Relaxed point defects in Y3GaO6 (Cmc21)

Each is one defect in a periodic cell, named by the atoms that it adds and removes. Nearby atoms may have rearranged, and its site needn't be the most stable one. Unless it was free, the lattice is the bulk crystal's, which may come from another functional.

O in place of one Ga atom (Ga7O49Y24, charge -1), loosely relaxed in r2SCAN:
80
Lattice="-8.845 0 5.4031 -8.845 0 -5.4031 0 -11.0942 0" pbc="T T T"
Ga -8.836 -3.421 -4.964
O -8.821 -7.998 -4.502
O -8.824 -5.097 -4.119
O -10.263 -10.937 -3.96
O -10.24 -2.634 -4.017
O -7.435 -2.61 -4.02
O -7.425 -10.919 -3.929
Y -13.283 -6.682 -2.679
Y -4.42 -6.688 -2.676
Y -8.855 -1.126 -2.727
Y -11.535 -9.889 -2.541
Y -7.09 -4.352 -2.488
Y -6.213 -9.853 -2.404
Y -10.58 -4.409 -2.449
Ga -13.26 -2.144 -2.293
Ga -4.402 -2.135 -2.292
O -9.459 -7.251 -2.2
O -13.242 -0.434 -1.533
O -4.414 -0.447 -1.487
O -13.206 -8.72 -1.399
O -4.385 -8.713 -1.421
O -10.156 -8.241 -1.36
O -8.837 -3.245 -1.404
O -9.029 -6.115 -1.339
O -14.649 -2.931 -1.322
O -11.847 -2.905 -1.332
O -5.795 -2.939 -1.337
O -3.026 -2.939 -1.31
O -14.695 -5.729 -1.213
O -11.871 -5.715 -1.169
O -5.878 -5.735 -1.231
O -3.003 -5.748 -1.192
O -7.448 -0.277 -1.241
O -10.262 -0.057 -1.248
O -7.245 -8.624 -1.004
Y -8.754 -9.912 -0.025
Y -13.288 -4.403 0.006
Y -4.431 -4.443 0.011
Y -7.132 -6.831 0.227
Y -6.125 -1.187 0.229
Y -2.707 -1.184 0.224
Y -11.538 -1.125 0.221
Y -16.002 -6.786 0.285
Y -1.663 -6.788 0.311
Y -14.963 -1.149 0.255
Ga -13.253 -8.969 0.421
Ga -4.447 -8.952 0.396
Y -10.58 -6.653 0.367
Ga -8.858 -3.406 0.431
O -13.219 -10.685 1.157
O -4.392 -10.656 1.191
O -8.888 -5.107 1.199
O -8.867 -7.923 1.309
O -13.251 -2.374 1.289
O -4.421 -2.401 1.288
O -14.633 -8.188 1.399
O -11.87 -8.165 1.376
O -5.768 -8.166 1.447
O -3.041 -8.182 1.376
O -10.243 -2.601 1.385
O -7.444 -2.636 1.374
O -10.232 -10.906 1.459
O -7.391 -10.923 1.461
O -14.669 -5.37 1.483
O -5.85 -5.387 1.479
O -3.026 -5.371 1.503
O -11.877 -5.32 1.535
Y -8.831 -1.129 2.684
Y -11.554 -9.945 2.928
Y -6.094 -9.945 2.936
Y -10.55 -4.385 3.003
Y -7.136 -4.411 2.953
Ga -8.832 -7.684 3.133
O -8.839 -5.96 3.885
O -10.266 -8.488 3.995
O -7.384 -8.48 3.986
O -8.834 -3.161 4.02
O -10.27 -0.217 4.147
O -7.39 -0.204 4.157
Y -8.829 -9.94 5.368

O in place of one Ga atom (Ga7O49Y24, charge -3), loosely relaxed in r2SCAN:
80
Lattice="-8.845 0 5.4031 -8.845 0 -5.4031 0 -11.0942 0" pbc="T T T"
Ga -8.841 -3.37 -5.047
O -8.845 -8.016 -4.442
O -8.835 -5.085 -4.39
O -10.243 -2.615 -4.061
O -7.444 -2.612 -4.058
O -10.279 -10.914 -3.956
O -7.412 -10.912 -3.955
Y -8.844 -1.14 -2.738
Y -10.565 -4.364 -2.499
Y -7.129 -4.37 -2.501
Y -11.453 -9.831 -2.415
Y -6.232 -9.836 -2.412
Ga -13.291 -2.161 -2.295
Ga -4.4 -2.165 -2.296
O -8.85 -5.804 -2.146
O -13.281 -0.461 -1.52
O -4.41 -0.465 -1.52
O -13.283 -8.733 -1.398
O -4.401 -8.736 -1.401
O -8.845 -3.085 -1.434
O -5.796 -2.951 -1.335
O -3.021 -2.953 -1.316
O -14.669 -2.95 -1.316
O -11.894 -2.947 -1.335
O -7.435 -0.252 -1.272
O -10.256 -0.249 -1.273
O -14.688 -5.771 -1.222
O -5.842 -5.751 -1.238
O -3.005 -5.772 -1.222
O -11.85 -5.747 -1.239
O -10.387 -8.601 -1.053
O -7.284 -8.607 -1.038
O -8.846 -5.625 -0.682
Y -8.843 -9.911 -0.08
Y -13.27 -4.456 -0.015
Y -4.421 -4.457 -0.016
Y -10.598 -6.861 0.215
Y -7.094 -6.859 0.222
Y -14.955 -1.153 0.242
Y -11.53 -1.198 0.208
Y -6.159 -1.198 0.207
Y -2.735 -1.155 0.242
Y -16.046 -6.779 0.283
Y -1.644 -6.779 0.284
Ga -13.267 -8.987 0.42
Ga -4.429 -8.985 0.418
Ga -8.844 -3.538 0.382
O -13.239 -10.708 1.148
O -4.453 -10.706 1.145
O -8.847 -7.945 1.308
O -10.245 -2.661 1.321
O -7.444 -2.659 1.322
O -13.261 -2.417 1.286
O -4.427 -2.417 1.288
O -10.268 -10.945 1.45
O -14.655 -8.195 1.388
O -3.038 -8.193 1.385
O -7.42 -10.945 1.451
O -11.929 -8.202 1.456
O -5.76 -8.198 1.462
O -14.677 -5.375 1.469
O -11.868 -5.397 1.473
O -5.82 -5.397 1.473
O -3.009 -5.372 1.468
O -8.841 -5.028 1.541
Y -8.845 -1.165 2.637
Y -13.267 -6.7 2.701
Y -4.422 -6.697 2.701
Y -11.581 -9.981 2.923
Y -6.106 -9.982 2.924
Y -10.539 -4.437 2.948
Y -7.148 -4.433 2.947
Ga -8.846 -7.725 3.12
O -8.85 -6.058 3.942
O -8.844 -3.14 3.948
O -10.276 -8.536 3.999
O -7.413 -8.533 3.998
O -10.28 -0.249 4.144
O -7.411 -0.247 4.144
Y -8.845 -9.95 5.369

O in place of one Ga atom (Ga7O49Y24, charge -5), loosely relaxed in r2SCAN:
80
Lattice="-8.845 0 5.4031 -8.845 0 -5.4031 0 -11.0942 0" pbc="T T T"
Ga -8.73 -3.424 -4.946
O -8.518 -8.177 -4.23
O -7.305 -2.607 -4.055
O -7.38 -10.881 -4.01
O -10.261 -10.838 -3.968
O -8.744 -5.078 -4.029
O -10.121 -2.586 -4.028
Y -6.856 -9.214 -2.664
Y -13.116 -6.676 -2.719
Y -8.76 -1.068 -2.732
Y -11.298 -9.486 -2.494
O -10.712 -7.345 -2.468
Y -10.471 -4.375 -2.392
Y -7.11 -4.374 -2.409
Ga -4.219 -2.224 -2.298
Ga -13.192 -2.091 -2.327
O -4.811 -8.814 -1.563
O -13.317 -8.655 -1.509
O -13.257 -0.415 -1.545
O -5.684 -2.954 -1.39
O -8.684 -2.909 -1.441
O -11.766 -2.834 -1.389
O -4.162 -0.594 -1.437
O -7.335 -11.033 -1.317
O -2.882 -3.072 -1.314
O -14.54 -2.879 -1.292
O -10.104 -0.166 -1.297
O -2.966 -5.88 -1.164
O -5.88 -5.786 -1.218
O -14.662 -5.706 -1.25
O -11.958 -5.532 -1.18
O -7.939 -8.254 -1.081
O -8.916 -5.348 -0.906
O -10.964 -9.036 -0.408
Y -10.556 -6.908 -0.146
Y -4.334 -4.486 -0.038
Y -8.872 -9.907 0.086
Y -13.251 -4.374 0.064
Y -11.432 -1.119 0.139
Y -6.118 -1.12 0.082
Y -15.928 -6.786 0.178
Ga -12.891 -8.992 0.332
Ga -4.717 -9.015 0.257
Y -7.262 -6.658 0.33
Ga -8.782 -3.629 0.338
Y -2.658 -1.173 0.276
Y -14.828 -1.074 0.27
Y -1.587 -6.892 0.612
O -13.064 -10.723 1.056
O -4.61 -10.707 1.066
O -3.289 -8.22 1.078
O -14.47 -8.141 1.148
O -10.147 -2.729 1.293
O -7.361 -2.66 1.256
O -13.137 -2.376 1.282
O -4.385 -2.398 1.262
O -7.446 -10.989 1.449
O -5.989 -8.212 1.353
O -8.978 -7.855 1.373
O -14.654 -5.361 1.491
O -11.764 -5.4 1.467
O -5.707 -5.372 1.46
O -2.912 -5.241 1.467
O -10.248 -11.012 1.562
O -8.604 -5.074 1.626
O -11.873 -8.159 1.712
Y -8.809 -1.247 2.639
Y -13.192 -6.702 2.685
Y -6.072 -9.963 2.891
Y -6.951 -4.292 2.898
Y -11.682 -10.035 2.971
Y -10.424 -4.599 3.006
Ga -9.005 -7.729 3.187
O -7.491 -8.55 3.939
O -8.726 -3.254 4.03
O -7.338 -0.279 4.126
O -10.313 -8.628 4.175
O -8.943 -6.137 4.169
O -10.191 -0.338 4.165
Y -8.795 -10.023 5.272

O in place of one Ga atom (Ga7O49Y24, charge -2, atomic moments summing to 0.9 μB), loosely relaxed in r2SCAN:
80
Lattice="-8.845 0 5.4031 -8.845 0 -5.4031 0 -11.0942 0" pbc="T T T"
Ga -8.811 -3.42 -4.945
O -8.798 -8.024 -4.414
O -8.817 -5.083 -4.064
O -10.276 -10.943 -4.011
O -7.393 -10.88 -3.974
O -10.242 -2.63 -4.044
O -7.412 -2.592 -4.03
Y -13.251 -6.686 -2.685
Y -8.833 -1.092 -2.748
Y -11.628 -10.02 -2.592
Y -6.251 -9.766 -2.441
Y -10.501 -4.351 -2.401
Y -7.151 -4.366 -2.393
Ga -13.282 -2.17 -2.316
Ga -4.399 -2.152 -2.314
O -10.242 -7.306 -1.895
O -13.256 -0.446 -1.588
O -4.408 -8.728 -1.456
O -4.385 -0.466 -1.521
O -13.221 -8.728 -1.439
O -8.866 -2.908 -1.434
O -10.333 -8.558 -1.325
O -5.778 -2.95 -1.339
O -3.024 -2.953 -1.328
O -14.661 -2.936 -1.322
O -11.874 -2.913 -1.349
O -7.41 -0.192 -1.27
O -10.264 -0.075 -1.28
O -14.678 -5.757 -1.203
O -5.782 -5.751 -1.228
O -2.959 -5.779 -1.175
O -11.871 -5.672 -1.156
O -7.368 -8.533 -1.089
O -8.734 -5.361 -0.967
Y -8.746 -9.929 -0.021
Y -4.382 -4.462 0.02
Y -13.304 -4.409 0.022
Y -7.133 -6.761 0.18
Y -11.471 -1.201 0.193
Y -6.149 -1.233 0.183
Y -2.706 -1.203 0.174
Y -14.943 -1.136 0.238
Y -16.01 -6.771 0.313
Y -10.469 -6.585 0.322
Ga -8.823 -3.616 0.329
Ga -13.194 -8.952 0.387
Ga -4.464 -8.962 0.365
Y -1.636 -6.807 0.361
O -13.173 -10.673 1.113
O -4.436 -10.679 1.14
O -3.064 -8.22 1.345
O -11.817 -8.137 1.346
O -8.84 -7.923 1.306
O -10.198 -2.68 1.322
O -7.436 -2.727 1.308
O -13.233 -2.372 1.267
O -4.419 -2.406 1.265
O -7.4 -10.968 1.438
O -10.214 -10.946 1.438
O -14.579 -8.163 1.363
O -5.792 -8.177 1.409
O -5.817 -5.39 1.484
O -2.973 -5.368 1.535
O -14.686 -5.348 1.512
O -11.848 -5.323 1.52
O -8.901 -5.121 1.543
Y -8.824 -1.201 2.637
Y -13.224 -6.676 2.7
Y -11.55 -9.963 2.888
Y -6.124 -9.945 2.906
Y -10.521 -4.406 3.021
Y -7.14 -4.436 2.961
Ga -8.832 -7.672 3.137
O -10.259 -8.511 3.995
O -7.398 -8.502 3.99
O -8.814 -6.021 4.042
O -8.822 -3.173 4.036
O -10.26 -0.241 4.102
O -7.394 -0.228 4.128
Y -8.831 -9.942 5.336

O in place of one Ga atom (Ga7O49Y24, charge -4, atomic moments summing to 0.8 μB), loosely relaxed in r2SCAN:
80
Lattice="-8.845 0 5.4031 -8.845 0 -5.4031 0 -11.0942 0" pbc="T T T"
Ga -8.752 -3.41 -4.947
O -8.607 -8.148 -4.193
O -7.331 -2.592 -4.054
O -10.269 -10.858 -3.968
O -7.383 -10.879 -4.007
O -8.749 -5.075 -4.049
O -10.158 -2.611 -4.027
Y -8.774 -1.083 -2.734
Y -6.777 -9.274 -2.635
Y -11.317 -9.571 -2.486
O -10.404 -7.146 -2.509
Y -10.456 -4.47 -2.405
Y -7.104 -4.348 -2.415
Ga -4.244 -2.207 -2.313
Ga -13.189 -2.137 -2.325
O -13.216 -0.449 -1.56
O -4.749 -8.794 -1.525
O -13.296 -8.68 -1.534
O -4.177 -0.574 -1.456
O -11.803 -2.956 -1.368
O -8.719 -2.921 -1.449
O -5.701 -2.935 -1.388
O -7.351 -11.064 -1.314
O -14.692 -5.716 -1.25
O -2.913 -3.053 -1.316
O -14.56 -2.896 -1.296
O -10.143 -0.158 -1.302
O -2.97 -5.855 -1.177
O -5.865 -5.767 -1.226
O -11.937 -5.742 -1.223
O -7.86 -8.285 -1.086
O -8.884 -5.346 -0.881
O -10.92 -8.916 -0.48
Y -4.352 -4.462 -0.036
Y -13.234 -4.415 0.012
Y -8.873 -9.907 0.067
Y -10.54 -6.847 0.089
Y -11.438 -1.161 0.14
Y -6.122 -1.123 0.096
Y -15.952 -6.774 0.224
Ga -12.884 -8.971 0.312
Ga -4.651 -9.003 0.294
Y -7.254 -6.657 0.294
Ga -8.795 -3.632 0.333
Y -2.671 -1.183 0.261
Y -14.839 -1.086 0.266
Y -1.611 -6.851 0.499
O -13.055 -10.703 1.035
O -4.586 -10.696 1.079
O -3.225 -8.218 1.177
O -14.469 -8.134 1.164
O -10.16 -2.731 1.302
O -7.386 -2.663 1.262
O -13.154 -2.397 1.267
O -4.396 -2.403 1.257
O -7.442 -10.97 1.446
O -5.928 -8.17 1.375
O -8.92 -7.891 1.393
O -11.763 -5.391 1.45
O -10.255 -11.009 1.531
O -14.648 -5.343 1.481
O -5.769 -5.346 1.451
O -2.977 -5.305 1.481
O -8.667 -5.093 1.63
O -11.856 -8.135 1.686
Y -4.439 -6.685 2.643
Y -8.815 -1.228 2.634
Y -13.207 -6.691 2.683
Y -6.077 -9.975 2.901
Y -7.012 -4.292 2.914
Y -11.669 -10.033 2.958
Y -10.441 -4.548 3.007
Ga -8.962 -7.723 3.201
O -7.466 -8.537 3.988
O -8.756 -3.228 4.029
O -7.34 -0.274 4.126
O -10.306 -8.608 4.159
O -8.93 -6.115 4.159
O -10.198 -0.313 4.159
Y -8.805 -10.017 5.29

Y in place of one O atom (Ga8O47Y25, charge +1), loosely relaxed in r2SCAN:
80
Lattice="-8.845 0 5.4031 -8.845 0 -5.4031 0 -11.0942 0" pbc="T T T"
Ga -8.886 -3.414 -4.962
O -8.771 -7.872 -4.172
O -8.819 -5.085 -4.07
O -7.487 -2.497 -4.132
O -10.379 -10.977 -3.994
O -7.373 -10.925 -4.016
O -10.239 -2.638 -3.966
Y -13.184 -6.675 -2.731
Y -7.678 -6.545 -2.677
Y -8.879 -0.992 -2.707
Y -6.797 -3.803 -2.592
Y -6.1 -10.015 -2.494
Ga -8.862 -8.988 -2.473
Y -11.594 -9.973 -2.416
Y -10.467 -4.363 -2.364
Ga -13.183 -2.142 -2.253
Ga -4.217 -2.084 -2.232
O -13.244 -0.436 -1.48
O -4.312 -0.398 -1.481
O -4.493 -8.702 -1.395
O -8.646 -3.099 -1.419
O -13.391 -8.662 -1.348
O -6.04 -5.791 -1.306
O -14.624 -5.684 -1.304
O -2.876 -2.953 -1.312
O -14.587 -2.907 -1.285
O -8.987 -5.867 -1.199
O -11.872 -5.716 -1.226
O -3.012 -5.748 -1.194
O -11.835 -2.952 -1.245
O -5.585 -2.842 -1.177
O -10.331 -0.319 -1.18
O -7.337 -0.2 -1.206
O -10.447 -8.564 -1.148
Y -15.859 -6.881 -0.117
Y -8.947 -10.021 0.045
Y -13.233 -4.437 0.001
Y -10.58 -6.813 0.149
Y -4.319 -4.393 0.056
Y -14.935 -1.121 0.175
Y -1.679 -6.741 0.295
Y -11.566 -1.23 0.292
Y -2.7 -1.212 0.255
Y -6.093 -1.108 0.32
Ga -4.463 -8.925 0.429
Ga -8.753 -3.405 0.406
Ga -13.282 -8.965 0.458
Y -7.198 -6.58 0.465
O -13.306 -10.676 1.228
O -4.52 -10.628 1.224
O -8.882 -7.939 1.293
O -4.372 -2.392 1.34
O -3.037 -8.184 1.394
O -14.72 -8.145 1.434
O -5.838 -8.105 1.406
O -8.7 -5.023 1.382
O -10.203 -2.673 1.359
O -7.398 -2.567 1.405
O -13.363 -2.474 1.407
O -10.317 -10.951 1.509
O -7.488 -10.899 1.48
O -11.924 -8.194 1.464
O -14.786 -5.406 1.463
O -11.839 -5.393 1.486
O -5.749 -5.293 1.463
O -2.913 -5.343 1.505
Y -13.185 -6.699 2.716
Y -8.857 -1.16 2.704
Y -6.152 -9.93 2.905
Y -10.475 -4.444 2.93
Y -7.052 -4.252 2.944
Y -11.586 -9.953 2.993
Ga -8.978 -7.735 3.101
O -7.54 -8.561 3.977
O -8.853 -6.066 3.964
O -8.804 -3.212 4.024
O -10.314 -8.505 4.124
O -7.423 -0.204 4.138
O -10.245 -0.22 4.17
Y -8.873 -10.013 5.373

Y in place of one O atom (Ga8O47Y25, charge +3), loosely relaxed in r2SCAN:
80
Lattice="-8.845 0 5.4031 -8.845 0 -5.4031 0 -11.0942 0" pbc="T T T"
Y -8.763 -9.987 -5.301
Ga -8.868 -3.422 -4.962
O -8.884 -7.921 -4.169
O -8.86 -5.114 -4.171
O -7.409 -2.689 -4.05
O -10.235 -2.584 -4.002
O -10.289 -10.864 -3.867
O -7.485 -0.029 -3.936
Y -13.232 -6.668 -2.69
Y -8.932 -1.151 -2.664
Y -6.119 -10.291 -2.548
Y -10.552 -4.319 -2.464
Y -6.961 -4.133 -2.5
Y -11.724 -10.002 -2.447
Y -6.589 -7.207 -2.418
Ga -8.906 -8.417 -2.313
Ga -13.195 -2.151 -2.268
Ga -4.318 -2.118 -2.262
O -4.87 -8.617 -1.458
O -13.254 -0.454 -1.496
O -4.378 -0.391 -1.518
O -13.408 -8.697 -1.425
O -8.446 -6.505 -1.446
O -8.756 -3.282 -1.41
O -10.467 -8.553 -1.31
O -14.556 -2.954 -1.272
O -11.83 -2.95 -1.276
O -5.707 -2.877 -1.258
O -2.883 -2.776 -1.318
O -14.634 -5.708 -1.193
O -11.786 -5.714 -1.225
O -7.445 -0.25 -1.173
O -10.315 -0.235 -1.198
O -5.672 -5.793 -1.108
O -2.805 -5.454 -1.102
Y -16.081 -6.736 -0.008
Y -8.95 -10.061 0.061
Y -10.532 -6.826 0.127
Y -13.202 -4.492 0.053
Y -4.335 -4.31 0.079
Y -14.967 -1.25 0.164
Y -2.682 -1.089 0.242
Y -11.594 -1.214 0.261
Y -6.114 -1.125 0.34
Ga -13.373 -9.008 0.382
Ga -4.574 -8.889 0.399
Y -1.698 -6.659 0.372
Ga -8.77 -3.34 0.43
Y -7.182 -6.49 0.545
O -13.305 -10.728 1.191
O -4.533 -10.594 1.174
O -14.936 -8.45 1.229
O -8.879 -7.944 1.246
O -8.761 -5.035 1.222
O -11.967 -8.213 1.295
O -3.127 -8.147 1.303
O -13.282 -2.488 1.347
O -4.354 -2.32 1.314
O -5.922 -8.084 1.411
O -10.183 -2.576 1.365
O -7.408 -2.563 1.439
O -10.341 -10.93 1.51
O -7.508 -10.893 1.494
O -11.684 -5.401 1.503
O -2.995 -5.336 1.539
O -14.729 -5.648 1.592
O -5.761 -5.22 1.562
Y -8.87 -1.083 2.756
Y -11.639 -9.965 2.898
Y -6.26 -9.845 2.933
Y -12.557 -6.745 2.931
Y -10.42 -4.249 2.931
Y -7.06 -4.253 3.013
Ga -9.066 -7.62 3.05
O -10.741 -8.048 3.788
O -8.784 -5.936 3.852
O -7.748 -8.51 4.007
O -8.778 -3.077 4.043
O -10.248 -11.061 4.21
O -7.405 -0.171 4.189

Y in place of one O atom (Ga8O47Y25, charge +5), loosely relaxed in r2SCAN:
80
Lattice="-8.845 0 5.4031 -8.845 0 -5.4031 0 -11.0942 0" pbc="T T T"
Ga -8.841 -3.365 -4.985
O -8.843 -7.917 -4.189
O -10.193 -2.443 -4.066
O -7.49 -2.442 -4.065
O -8.843 -5.035 -3.982
O -10.115 -10.596 -3.805
O -7.569 -10.595 -3.805
Ga -8.841 -9.335 -2.9
Y -13.186 -6.701 -2.737
Y -4.496 -6.702 -2.739
Y -10.725 -4.001 -2.552
Y -6.962 -4.002 -2.552
Y -8.842 -1.147 -2.637
Y -11.682 -9.945 -2.336
Y -6.002 -9.946 -2.335
Y -8.847 -6.713 -2.301
Ga -13.367 -2.053 -2.179
Ga -4.318 -2.054 -2.179
O -10.084 -8.599 -1.554
O -7.601 -8.6 -1.554
O -10.704 -5.879 -1.455
O -6.995 -5.877 -1.454
O -8.844 -3.223 -1.437
O -13.315 -0.364 -1.397
O -4.37 -0.366 -1.397
O -13.241 -8.618 -1.339
O -4.443 -8.618 -1.339
O -14.474 -5.665 -1.215
O -3.213 -5.665 -1.216
O -12.009 -2.916 -1.198
O -5.676 -2.917 -1.199
O -14.756 -2.833 -1.221
O -2.929 -2.833 -1.221
O -7.395 -0.25 -1.201
O -10.289 -0.249 -1.202
Y -8.842 -10.014 0.057
Y -13.353 -4.245 0.144
Y -4.331 -4.243 0.144
Y -15.885 -6.714 0.168
Y -1.801 -6.714 0.165
Y -11.554 -1.178 0.327
Y -6.13 -1.179 0.327
Y -14.983 -1.024 0.295
Y -2.701 -1.023 0.295
Ga -8.842 -3.491 0.402
Ga -13.338 -8.958 0.461
Ga -4.347 -8.957 0.461
Y -10.602 -6.788 0.47
Y -7.084 -6.787 0.47
O -8.843 -5.229 1.131
O -13.326 -10.637 1.287
O -4.358 -10.637 1.287
O -8.842 -7.982 1.3
O -14.705 -8.129 1.406
O -2.98 -8.129 1.405
O -11.904 -5.366 1.43
O -5.78 -5.365 1.43
O -10.231 -2.68 1.385
O -7.453 -2.679 1.385
O -13.333 -2.342 1.421
O -4.351 -2.341 1.421
O -10.267 -10.93 1.515
O -7.417 -10.929 1.515
O -11.963 -8.17 1.464
O -5.721 -8.17 1.464
O -14.691 -5.304 1.509
O -2.993 -5.304 1.507
Y -8.842 -1.184 2.72
Y -11.556 -9.904 2.954
Y -6.128 -9.903 2.955
Y -10.603 -4.321 2.964
Y -7.082 -4.321 2.964
Ga -8.842 -7.614 3.116
O -8.843 -5.94 3.948
O -10.262 -8.41 4.018
O -7.423 -8.41 4.02
O -8.842 -3.207 4.005
O -10.257 -0.147 4.202
O -7.427 -0.147 4.202
Y -8.842 -9.883 5.161

Y in place of one O atom (Ga8O47Y25, charge +2, atomic moments summing to 0.7 μB), loosely relaxed in r2SCAN:
80
Lattice="-8.845 0 5.4031 -8.845 0 -5.4031 0 -11.0942 0" pbc="T T T"
Ga -8.872 -3.417 -4.955
O -8.818 -7.921 -4.168
O -8.802 -5.095 -4.067
O -7.477 -2.505 -4.114
O -7.414 -10.923 -3.985
O -10.214 -2.606 -3.954
O -10.322 -10.862 -3.916
Y -7.666 -6.555 -2.733
Y -8.871 -1.044 -2.689
Y -6.751 -3.807 -2.582
Y -6.094 -10.044 -2.491
Ga -8.866 -8.958 -2.459
Y -11.691 -9.996 -2.398
Y -10.455 -4.382 -2.362
Ga -13.177 -2.154 -2.243
Ga -4.189 -2.07 -2.214
O -13.24 -0.444 -1.467
O -4.306 -0.385 -1.461
O -4.525 -8.695 -1.402
O -8.63 -3.129 -1.418
O -13.408 -8.661 -1.34
O -10.395 -8.589 -1.279
O -6.056 -5.794 -1.335
O -14.619 -5.685 -1.315
O -14.579 -2.909 -1.272
O -2.844 -2.919 -1.283
O -8.976 -5.938 -1.217
O -11.871 -5.726 -1.24
O -3.019 -5.733 -1.201
O -11.816 -2.956 -1.245
O -5.564 -2.83 -1.165
O -10.317 -0.282 -1.18
O -7.353 -0.197 -1.189
Y -15.865 -6.867 -0.15
Y -13.223 -4.442 -0.001
Y -8.949 -10.051 0.097
Y -10.6 -6.838 0.122
Y -4.292 -4.366 0.065
Y -14.941 -1.128 0.189
Y -1.702 -6.759 0.281
Y -11.561 -1.244 0.292
Y -2.67 -1.167 0.295
Y -6.083 -1.117 0.33
Ga -4.489 -8.918 0.423
Y -7.206 -6.543 0.446
Ga -8.744 -3.401 0.411
Ga -13.331 -8.969 0.47
O -13.337 -10.681 1.235
O -4.514 -10.62 1.239
O -8.894 -7.952 1.258
O -4.348 -2.372 1.347
O -11.936 -8.214 1.43
O -3.069 -8.181 1.39
O -14.76 -8.143 1.445
O -5.877 -8.108 1.383
O -14.778 -5.408 1.449
O -5.744 -5.28 1.447
O -8.697 -5.024 1.372
O -10.195 -2.672 1.361
O -7.393 -2.565 1.414
O -13.349 -2.475 1.425
O -10.328 -10.968 1.528
O -7.496 -10.914 1.494
O -11.819 -5.411 1.472
O -2.898 -5.338 1.5
Y -13.177 -6.699 2.711
Y -4.346 -6.666 2.651
Y -8.861 -1.179 2.728
Y -6.177 -9.921 2.901
Y -10.474 -4.439 2.927
Y -7.046 -4.247 2.941
Y -11.596 -9.949 2.997
Ga -8.986 -7.722 3.07
O -7.555 -8.552 3.961
O -8.851 -6.065 3.952
O -8.794 -3.216 4.033
O -10.325 -8.49 4.093
O -7.417 -0.202 4.148
O -10.242 -0.205 4.199
Y -8.854 -9.999 5.344

Y in place of one O atom (Ga8O47Y25, charge +4, atomic moments summing to 0.7 μB), loosely relaxed in r2SCAN:
80
Lattice="-8.845 0 5.4031 -8.845 0 -5.4031 0 -11.0942 0" pbc="T T T"
Y -8.755 -10.003 -5.309
Ga -8.868 -3.421 -4.962
O -8.86 -7.914 -4.15
O -8.863 -5.117 -4.162
O -7.41 -2.681 -4.06
O -10.226 -2.57 -4
O -10.272 -10.854 -3.858
O -7.465 -0.015 -3.932
Y -13.215 -6.67 -2.688
Y -8.912 -1.138 -2.665
Y -6.027 -10.327 -2.58
Y -10.57 -4.285 -2.474
Y -6.942 -4.12 -2.523
Y -11.745 -10.049 -2.444
Ga -9.144 -8.18 -2.362
Y -6.589 -7.248 -2.433
Ga -13.21 -2.152 -2.277
Ga -4.302 -2.127 -2.264
O -13.265 -0.458 -1.502
O -4.351 -0.394 -1.527
O -13.398 -8.701 -1.426
O -4.892 -8.62 -1.445
O -8.472 -6.625 -1.437
O -8.745 -3.306 -1.421
O -14.564 -2.958 -1.278
O -11.849 -2.951 -1.275
O -5.714 -2.855 -1.268
O -2.883 -2.785 -1.305
O -10.489 -8.591 -1.242
O -14.616 -5.705 -1.194
O -11.751 -5.725 -1.222
O -10.312 -0.248 -1.195
O -7.437 -0.132 -1.187
O -5.725 -5.801 -1.119
O -2.831 -5.449 -1.105
Y -16.053 -6.734 -0.032
Y -13.191 -4.483 0.043
Y -8.968 -10.052 0.078
Y -4.36 -4.302 0.081
Y -10.539 -6.784 0.205
Y -14.968 -1.258 0.15
Y -2.674 -1.091 0.244
Y -1.698 -6.623 0.341
Y -11.592 -1.226 0.266
Y -6.121 -1.112 0.329
Ga -13.354 -9.012 0.377
Ga -4.546 -8.887 0.414
Ga -8.773 -3.357 0.421
Y -7.167 -6.504 0.561
O -13.266 -10.736 1.176
O -4.517 -10.596 1.174
O -14.929 -8.478 1.236
O -8.794 -5.068 1.184
O -11.967 -8.204 1.31
O -3.087 -8.144 1.316
O -8.872 -7.956 1.256
O -13.289 -2.5 1.349
O -4.363 -2.315 1.307
O -5.899 -8.084 1.42
O -10.183 -2.589 1.362
O -7.409 -2.575 1.422
O -10.327 -10.939 1.511
O -7.507 -10.897 1.492
O -11.71 -5.391 1.521
O -2.999 -5.328 1.529
O -14.737 -5.688 1.601
O -5.765 -5.228 1.564
Y -8.861 -1.097 2.753
Y -11.605 -9.963 2.902
Y -6.26 -9.848 2.934
Y -12.581 -6.746 2.939
Y -10.428 -4.238 2.936
Y -7.062 -4.249 3.01
Ga -9.061 -7.623 3.059
O -10.737 -8.042 3.798
O -8.781 -5.934 3.853
O -7.743 -8.51 4.021
O -8.78 -3.084 4.042
O -10.236 -11.072 4.212
O -7.406 -0.174 4.187
